Crystal record: CaPbCl4 (C2/m)

CaPbCl4 was derived from CaSnBr4 (C2/m; itself a constructed crystal) by replacing Br by Cl, then replacing Sn by Pb.

Method
The geometry is from r2SCAN+rVV10 (VASP, 500 eV cutoff) under symmetry constraints. Single-point runs followed with the hybrid HSE06 (PySCF) and the hybrid DD-RSH-CAM (VASP). Values from rev-vdW-DF2 (VASP) follow a separate relaxation.

Computing times, on virtual CPUs of a shared Intel Xeon server
Method | k-points | One run
r2SCAN+rVV10 (VASP) | 6×4×6 | not given
rev-vdW-DF2 (VASP) | 6×4×6 | not given
r2SCAN-L (VASP) | 6×4×6 | not given
rSCAN (GPAW) | 6×4×6 | 7.2 min on 2 CPUs
DD-RSH-CAM (VASP) | 3×2×3 | not given
HSE06 (PySCF) | 3×2×3 | not given
HSE06+BSE (VASP) | 7×5×7 | not given
One run is the wall time to compute the 6-atom cell from scratch, at fixed geometry with those k-points, plus any analysis of its bands, orbitals and charges, which differs between methods. One run of DD-RSH-CAM (VASP) leaves out the run for its permittivity. The time of a method with +BSE in its name includes its semilocal bands and screening, but not the run whose gap it borrows.

Spin-orbit coupling is left out of the properties listed below, though the crystal holds Pb. DD-RSH-CAM is a range-separated dielectric-dependent hybrid on PBE, with full exact exchange at short range and a share 1/ε∞ at long range. Its range is here the published mean, and isn't fitted. By the cell's electronic permittivity in PBEsol, 1/ε∞ is 28.6%.

Structure
The crystal is monoclinic (C2/m). Its primitive cell in POSCAR format:
CaPbCl4
1.0
0 4.1759 0
-7.3451 0 0.006
3.6102 -2.0879 5.6817
Ca Cl Pb
1 4 1
Direct
0 0 0
0.1282 0.811 0.2565
0.8718 0.189 0.7435
0.3751 0.7234 0.7502
0.6249 0.2766 0.2498
0.5 0.5 0

Ca has 6 Cl at 2.73 to 2.77 Å; Pb has 6 Cl at 2.89 to 2.91 Å.

Properties
Band gap (eV): r2SCAN+rVV10 gives 4.01, HSE06 gives 4.58, rev-vdW-DF2 gives 3.55, DD-RSH-CAM gives 5.82
Formation energy (eV/atom): r2SCAN+rVV10 gives −2.055, rev-vdW-DF2 gives −1.923
Volume per atom (Å³): r2SCAN+rVV10 gives 29.06, rev-vdW-DF2 gives 29.18
Harmonic-mean electron mass (m_e): r2SCAN+rVV10 gives 0.947, rev-vdW-DF2 gives 0.932
Highest TO phonon at Γ (cm⁻¹): rev-vdW-DF2 gives 236

In r2SCAN+rVV10 the gap is indirect; the valence edge is mainly Cl p and Pb s; the conduction edge is mainly Pb p. Local-orbital LDA in the program SIESTA disagrees on the volume per atom, giving 26.83 Å³. Excitons were added by the Bethe-Salpeter equation (HSE06+BSE, in VASP), on PBEsol bands moved rigidly to the gap of HSE06. In tests, such excitons' binding energies lay up to 35% above those of published calculations. The ions are held still. In a polar crystal their screening weakens the real binding, at times severalfold if it is well under 1 eV. The equation's k-mesh and limited bands can put its refractive index 5% off, or 10% near the absorption edge. HSE06's gap is often 1 to 3 eV too narrow in a wide-gap crystal, and about 1 eV in a thin film, which puts the excitons too low by as much, and an index up to 15% too high. In HSE06+BSE, the lowest direct exciton's binding energy is 0.60 eV, the lowest bright exciton's energy is 4.07 eV and the mean refractive index at 589 nm is 2.09. The binding energy counts from the smallest direct gap, and that exciton is bright.

Stability
At 0 K, rev-vdW-DF2 finds no imaginary vibration at the zone centre.